Relaxed structures from a DFT study of Cu(CH3C(O)CHC(CH2)O)(acac) adsorbed on Cu(111)

They can include metastable forms and reference structures, such as a clean host or a free molecule. Learned potentials proposed many of the starting structures, and made any amorphous part.

A slab (C10Cu101H13O4), relaxed in rev-vdW-DF2 with the first 50 atoms held:
128
Lattice="12.7551 0 0 -6.3776 11.0463 0 0 0 25" pbc="T T F"
Cu 1.275 0.736 6
Cu 3.826 0.736 6
Cu 6.378 0.736 6
Cu 8.929 0.736 6
Cu 11.48 0.736 6
Cu 0 2.946 6
Cu 2.551 2.946 6
Cu 5.102 2.946 6
Cu 7.653 2.946 6
Cu 10.204 2.946 6
Cu -1.276 5.155 6
Cu 1.275 5.155 6
Cu 3.826 5.155 6
Cu 6.378 5.155 6
Cu 8.929 5.155 6
Cu -2.551 7.364 6
Cu 0 7.364 6
Cu 2.551 7.364 6
Cu 5.102 7.364 6
Cu 7.653 7.364 6
Cu -3.827 9.573 6
Cu -1.276 9.573 6
Cu 1.275 9.573 6
Cu 3.826 9.573 6
Cu 6.378 9.573 6
Cu 0 0 8.083
Cu 2.551 0 8.083
Cu 5.102 0 8.083
Cu 7.653 0 8.083
Cu 10.204 0 8.083
Cu -1.276 2.209 8.083
Cu 1.276 2.209 8.083
Cu 3.826 2.209 8.083
Cu 6.378 2.209 8.083
Cu 8.929 2.209 8.083
Cu -2.551 4.418 8.083
Cu 0 4.418 8.083
Cu 2.551 4.418 8.083
Cu 5.102 4.418 8.083
Cu 7.653 4.418 8.083
Cu -3.827 6.628 8.083
Cu -1.276 6.628 8.083
Cu 1.275 6.628 8.083
Cu 3.826 6.628 8.083
Cu 6.378 6.628 8.083
Cu -5.102 8.837 8.083
Cu -2.551 8.837 8.083
Cu 0 8.837 8.083
Cu 2.551 8.837 8.083
Cu 5.102 8.837 8.083
Cu 2.545 1.472 10.147
Cu 5.095 1.469 10.145
Cu 7.648 1.472 10.139
Cu 1.276 3.682 10.124
Cu 3.817 3.683 10.142
Cu 6.372 3.684 10.142
Cu 0 5.91 10.138
Cu 5.1 5.898 10.135
Cu -3.84 8.11 10.134
Cu 6.368 8.108 10.137
Cu -5.109 10.318 10.146
Cu -2.555 10.314 10.141
Cu 5.096 10.317 10.132
Cu -0.002 1.482 10.153
Cu 10.2 1.488 10.169
Cu -1.294 3.667 10.152
Cu 8.939 3.691 10.212
Cu -2.576 5.886 10.153
Cu 2.548 5.915 10.165
Cu 7.665 5.881 10.18
Cu -1.261 8.098 10.155
Cu 3.8 8.094 10.169
Cu 0.013 10.297 10.162
Cu 2.534 10.297 10.152
Cu 1.278 8.102 10.259
Cu -1.3 5.141 12.134
Cu 1.271 0.746 12.22
Cu 3.809 0.741 12.217
Cu 8.91 0.747 12.168
Cu 11.499 0.728 12.196
Cu 6.344 0.755 12.2
Cu 2.551 2.937 12.21
Cu 5.081 2.941 12.215
Cu 7.6 2.932 12.192
Cu 0.023 2.962 12.207
Cu 1.283 5.12 12.155
Cu 3.843 5.133 12.182
Cu 6.347 5.149 12.197
Cu -2.601 7.399 12.157
Cu 5.129 7.366 12.194
Cu 7.628 7.396 12.199
Cu -3.847 9.593 12.212
Cu -1.315 9.591 12.181
Cu 3.857 9.598 12.165
Cu 6.376 9.585 12.215
Cu 10.192 2.936 12.31
Cu 8.898 5.164 12.32
Cu -0.089 7.309 12.268
Cu 2.62 7.329 12.348
Cu 1.278 9.645 12.321
Cu -0.064 5.421 14.221
O 10.473 2.667 14.284
O 9.065 5.261 14.316
O 0.082 7.519 14.375
C 1.233 8.139 14.449
C 1.24 9.579 14.397
C 2.493 7.42 14.55
H 3.356 8.063 14.749
H 0.3 10.045 14.706
H 2.134 10.079 14.781
H -2.605 7.677 15.017
C -1.574 3.276 15.139
O 1.718 5.208 15.116
C -2.748 5.551 15.108
C 2.631 6.087 15.071
H -0.098 1.732 15.279
H 4.784 6.341 15.304
H 4.188 4.649 15.415
C -1.636 4.686 15.42
C 3.967 5.697 15.658
C -2.808 6.902 15.778
C -0.618 2.433 15.95
H -3.828 7.073 16.151
H -1.081 4.984 16.319
H 0.118 3.035 16.497
H -2.077 7.019 16.587
H 11.556 1.831 16.667
H 3.907 5.781 16.756

A slab (C10Cu101H13O4), relaxed in rev-vdW-DF2 with the first 50 atoms held:
128
Lattice="12.7551 0 0 -6.3776 11.0463 0 0 0 25" pbc="T T F"
Cu 1.275 0.736 6
Cu 3.826 0.736 6
Cu 6.378 0.736 6
Cu 8.929 0.736 6
Cu 11.48 0.736 6
Cu 0 2.946 6
Cu 2.551 2.946 6
Cu 5.102 2.946 6
Cu 7.653 2.946 6
Cu 10.204 2.946 6
Cu -1.276 5.155 6
Cu 1.275 5.155 6
Cu 3.826 5.155 6
Cu 6.378 5.155 6
Cu 8.929 5.155 6
Cu -2.551 7.364 6
Cu 0 7.364 6
Cu 2.551 7.364 6
Cu 5.102 7.364 6
Cu 7.653 7.364 6
Cu -3.827 9.573 6
Cu -1.276 9.573 6
Cu 1.275 9.573 6
Cu 3.826 9.573 6
Cu 6.378 9.573 6
Cu 0 0 8.083
Cu 2.551 0 8.083
Cu 5.102 0 8.083
Cu 7.653 0 8.083
Cu 10.204 0 8.083
Cu -1.276 2.209 8.083
Cu 1.276 2.209 8.083
Cu 3.826 2.209 8.083
Cu 6.378 2.209 8.083
Cu 8.929 2.209 8.083
Cu -2.551 4.418 8.083
Cu 0 4.418 8.083
Cu 2.551 4.418 8.083
Cu 5.102 4.418 8.083
Cu 7.653 4.418 8.083
Cu -3.827 6.628 8.083
Cu -1.276 6.628 8.083
Cu 1.275 6.628 8.083
Cu 3.826 6.628 8.083
Cu 6.378 6.628 8.083
Cu -5.102 8.837 8.083
Cu -2.551 8.837 8.083
Cu 0 8.837 8.083
Cu 2.551 8.837 8.083
Cu 5.102 8.837 8.083
Cu 0 1.464 10.123
Cu 5.098 1.475 10.14
Cu 10.2 1.476 10.147
Cu -1.28 3.687 10.114
Cu 6.378 3.685 10.148
Cu 0.01 5.896 10.139
Cu 1.272 8.107 10.134
Cu 3.821 8.101 10.14
Cu 6.369 8.094 10.132
Cu -5.105 10.303 10.129
Cu -2.558 10.312 10.139
Cu -0.001 10.312 10.143
Cu 2.548 10.315 10.144
Cu 5.095 10.309 10.142
Cu 2.553 1.498 10.166
Cu 7.656 1.48 10.152
Cu 1.296 3.691 10.199
Cu 3.808 3.693 10.214
Cu 8.931 3.698 10.184
Cu -2.581 5.907 10.182
Cu 2.545 5.877 10.208
Cu 5.074 5.884 10.152
Cu 7.661 5.886 10.171
Cu -3.82 8.095 10.172
Cu -1.305 8.095 10.165
Cu -0.025 2.891 12.14
Cu -1.292 5.157 12.126
Cu 1.254 0.698 12.168
Cu 3.847 0.714 12.193
Cu 6.387 0.732 12.222
Cu 8.934 0.739 12.211
Cu 11.47 0.713 12.211
Cu 5.138 2.917 12.188
Cu 7.652 2.918 12.226
Cu 10.251 2.928 12.204
Cu 6.36 5.16 12.172
Cu 0.003 7.415 12.165
Cu 2.542 7.418 12.188
Cu 5.093 7.399 12.192
Cu 7.608 7.39 12.188
Cu -3.841 9.596 12.194
Cu -1.271 9.602 12.202
Cu 1.275 9.597 12.213
Cu 3.818 9.588 12.213
Cu 6.364 9.576 12.205
Cu 2.546 2.861 12.344
Cu 1.188 5.2 12.268
Cu 3.867 5.192 12.325
Cu 8.907 5.168 12.307
Cu -2.557 7.404 12.308
Cu -0.515 4.133 14.2
O 8.758 4.425 14.195
O -2.678 7.01 14.275
O 1.349 5.106 14.392
C 3.712 5.199 14.394
C 2.529 3.001 14.542
C 2.48 4.452 14.454
H 3.529 2.601 14.744
H 3.614 6.247 14.698
H 4.603 4.702 14.79
H -0.094 7.543 14.903
C 1.464 2.185 15.063
O 0.241 2.51 15.122
C 9.628 4.175 15.089
C -1.894 6.413 15.072
H 9.246 2.072 15.162
H 2.809 0.482 15.285
H 1.055 0.099 15.371
C -2.013 5.02 15.418
C 1.828 0.834 15.633
C -0.789 7.221 15.701
C 9.443 2.897 15.866
H -1.216 8.134 16.141
H -1.464 4.722 16.319
H 10.313 2.648 16.487
H 8.552 2.997 16.507
H -0.217 6.664 16.451
H 1.854 0.913 16.733

A slab (C10Cu101H13O4), relaxed in rev-vdW-DF2 with the first 50 atoms held:
128
Lattice="12.7551 0 0 -6.3776 11.0463 0 0 0 25" pbc="T T F"
Cu 1.275 0.736 6
Cu 3.826 0.736 6
Cu 6.378 0.736 6
Cu 8.929 0.736 6
Cu 11.48 0.736 6
Cu 0 2.946 6
Cu 2.551 2.946 6
Cu 5.102 2.946 6
Cu 7.653 2.946 6
Cu 10.204 2.946 6
Cu -1.276 5.155 6
Cu 1.275 5.155 6
Cu 3.826 5.155 6
Cu 6.378 5.155 6
Cu 8.929 5.155 6
Cu -2.551 7.364 6
Cu 0 7.364 6
Cu 2.551 7.364 6
Cu 5.102 7.364 6
Cu 7.653 7.364 6
Cu -3.827 9.573 6
Cu -1.276 9.573 6
Cu 1.275 9.573 6
Cu 3.826 9.573 6
Cu 6.378 9.573 6
Cu 0 0 8.083
Cu 2.551 0 8.083
Cu 5.102 0 8.083
Cu 7.653 0 8.083
Cu 10.204 0 8.083
Cu -1.276 2.209 8.083
Cu 1.276 2.209 8.083
Cu 3.826 2.209 8.083
Cu 6.378 2.209 8.083
Cu 8.929 2.209 8.083
Cu -2.551 4.418 8.083
Cu 0 4.418 8.083
Cu 2.551 4.418 8.083
Cu 5.102 4.418 8.083
Cu 7.653 4.418 8.083
Cu -3.827 6.628 8.083
Cu -1.276 6.628 8.083
Cu 1.275 6.628 8.083
Cu 3.826 6.628 8.083
Cu 6.378 6.628 8.083
Cu -5.102 8.837 8.083
Cu -2.551 8.837 8.083
Cu 0 8.837 8.083
Cu 2.551 8.837 8.083
Cu 5.102 8.837 8.083
Cu -0.002 1.47 10.136
Cu 2.549 1.477 10.141
Cu 5.095 1.477 10.142
Cu 7.643 1.473 10.129
Cu 10.205 1.467 10.13
Cu -1.275 3.679 10.136
Cu 1.274 3.683 10.137
Cu 3.817 3.687 10.145
Cu 6.372 3.687 10.14
Cu 8.922 3.678 10.133
Cu -2.556 5.886 10.128
Cu 5.092 5.897 10.141
Cu -1.268 8.108 10.146
Cu -5.101 10.316 10.141
Cu -2.55 10.314 10.14
Cu -0.004 5.91 10.162
Cu 2.547 5.912 10.154
Cu 7.645 5.918 10.181
Cu -3.854 8.103 10.169
Cu 1.27 8.109 10.24
Cu 3.806 8.113 10.195
Cu 6.386 8.092 10.174
Cu 0.01 10.304 10.168
Cu 2.546 10.287 10.201
Cu 5.079 10.298 10.164
Cu -2.585 7.337 12.135
Cu 1.274 0.753 12.198
Cu 3.818 0.765 12.209
Cu 6.351 0.785 12.195
Cu 8.918 0.806 12.152
Cu 11.491 0.769 12.188
Cu -0.005 2.941 12.211
Cu 2.544 2.945 12.212
Cu 10.199 2.947 12.199
Cu 5.09 2.955 12.216
Cu 7.636 2.96 12.2
Cu -1.304 5.112 12.194
Cu 1.259 5.114 12.173
Cu 3.836 5.131 12.201
Cu 6.363 5.141 12.202
Cu 8.916 5.128 12.17
Cu 5.126 7.341 12.191
Cu -3.816 9.605 12.195
Cu -1.311 9.601 12.202
Cu 6.406 9.584 12.168
Cu -0.096 7.321 12.25
Cu 2.577 7.308 12.293
Cu 3.883 9.586 12.307
Cu 1.232 9.663 12.306
Cu 7.652 7.355 12.424
Cu -1.74 8.251 14.333
O 3.685 9.905 14.337
C 2.373 7.24 14.354
O 0.045 7.546 14.405
C 1.242 8.116 14.412
C 1.324 9.558 14.515
H 2.145 6.213 14.658
C 7.9 7.442 14.75
H 3.32 7.641 14.722
C 2.534 10.294 14.73
O -3.294 9.271 14.832
C -4.483 8.807 14.947
H 0.403 10.025 14.879
O -2.683 6.467 15.038
H 6.849 7.223 14.963
H 9.541 1.279 15.059
H 7.218 4.887 15.103
C 8.821 6.364 15.055
H 6.214 9.516 15.066
H -5.281 10.802 15.067
H 8.887 4.223 15.243
C -5.53 9.787 15.406
C 8.841 0.548 15.491
H 7.826 0.967 15.515
C 8.223 5.054 15.518
H 9.163 0.355 16.529
H -5.536 9.79 16.51
H 8.142 5.079 16.618

A slab (C10Cu101H13O4), relaxed in rev-vdW-DF2 with the first 50 atoms held:
128
Lattice="12.7551 0 0 -6.3776 11.0463 0 0 0 25" pbc="T T F"
Cu 1.275 0.736 6
Cu 3.826 0.736 6
Cu 6.378 0.736 6
Cu 8.929 0.736 6
Cu 11.48 0.736 6
Cu 0 2.946 6
Cu 2.551 2.946 6
Cu 5.102 2.946 6
Cu 7.653 2.946 6
Cu 10.204 2.946 6
Cu -1.276 5.155 6
Cu 1.275 5.155 6
Cu 3.826 5.155 6
Cu 6.378 5.155 6
Cu 8.929 5.155 6
Cu -2.551 7.364 6
Cu 0 7.364 6
Cu 2.551 7.364 6
Cu 5.102 7.364 6
Cu 7.653 7.364 6
Cu -3.827 9.573 6
Cu -1.276 9.573 6
Cu 1.275 9.573 6
Cu 3.826 9.573 6
Cu 6.378 9.573 6
Cu 0 0 8.083
Cu 2.551 0 8.083
Cu 5.102 0 8.083
Cu 7.653 0 8.083
Cu 10.204 0 8.083
Cu -1.276 2.209 8.083
Cu 1.276 2.209 8.083
Cu 3.826 2.209 8.083
Cu 6.378 2.209 8.083
Cu 8.929 2.209 8.083
Cu -2.551 4.418 8.083
Cu 0 4.418 8.083
Cu 2.551 4.418 8.083
Cu 5.102 4.418 8.083
Cu 7.653 4.418 8.083
Cu -3.827 6.628 8.083
Cu -1.276 6.628 8.083
Cu 1.275 6.628 8.083
Cu 3.826 6.628 8.083
Cu 6.378 6.628 8.083
Cu -5.102 8.837 8.083
Cu -2.551 8.837 8.083
Cu 0 8.837 8.083
Cu 2.551 8.837 8.083
Cu 5.102 8.837 8.083
Cu 2.529 1.472 10.123
Cu 5.128 1.471 10.148
Cu 1.239 3.685 10.143
Cu 3.827 3.697 10.104
Cu -2.563 5.884 10.134
Cu -0.019 5.898 10.131
Cu 2.549 5.892 10.138
Cu 5.102 5.894 10.14
Cu 7.647 5.889 10.146
Cu -3.834 8.09 10.136
Cu 1.271 8.1 10.136
Cu 3.833 8.105 10.142
Cu 6.375 8.104 10.141
Cu -2.539 10.295 10.148
Cu 2.557 10.313 10.134
Cu 7.643 1.475 10.198
Cu 10.232 1.47 10.165
Cu -1.269 3.672 10.175
Cu 6.378 3.675 10.176
Cu 8.904 3.667 10.168
Cu -1.281 8.117 10.173
Cu -5.107 10.332 10.162
Cu -0.007 10.324 10.203
Cu 5.108 10.338 10.167
Cu 0.002 1.488 10.265
Cu 3.833 0.737 12.11
Cu 2.535 3.008 12.095
Cu 8.96 0.707 12.172
Cu 5.015 2.973 12.185
Cu 10.174 2.963 12.188
Cu -1.305 5.192 12.195
Cu 1.269 5.208 12.168
Cu 3.82 5.181 12.204
Cu 6.358 5.173 12.205
Cu 8.912 5.162 12.218
Cu -2.572 7.34 12.21
Cu 0.007 7.358 12.199
Cu 2.561 7.36 12.211
Cu 5.102 7.362 12.214
Cu 7.642 7.35 12.216
Cu -3.827 9.521 12.178
Cu 1.332 9.538 12.175
Cu 3.836 9.546 12.201
Cu 6.387 9.542 12.186
Cu 1.378 0.697 12.271
Cu 6.395 0.712 12.309
Cu 7.641 2.982 12.306
Cu -1.291 9.514 12.292
Cu 11.468 0.712 12.356
Cu -0.004 3.048 12.357
O 6.753 1.967 14.058
O -0.825 10.469 14.072
Cu 3.237 1.967 14.166
C 11.785 0.74 14.409
O 1.393 0.918 14.408
C 0.24 1.529 14.476
C 0.137 2.974 14.577
H 5.545 10.742 14.712
H 10.887 1.204 14.83
H -0.874 3.339 14.788
H 5.89 4.343 14.913
H -3.297 9.712 14.877
C 5.905 2.214 14.984
C -1.577 10.969 14.979
O 2.416 3.548 15.116
C 1.181 3.828 15.076
H -0.222 5.479 15.321
C 4.881 1.294 15.386
H 1.516 5.928 15.37
C -2.572 10.056 15.637
C 6.007 3.546 15.67
C 0.777 5.165 15.651
H -2.048 9.162 16.009
H 7.015 3.658 16.098
H 4.35 1.554 16.307
H 5.247 3.682 16.448
H -3.123 10.541 16.452
H 0.776 5.089 16.752
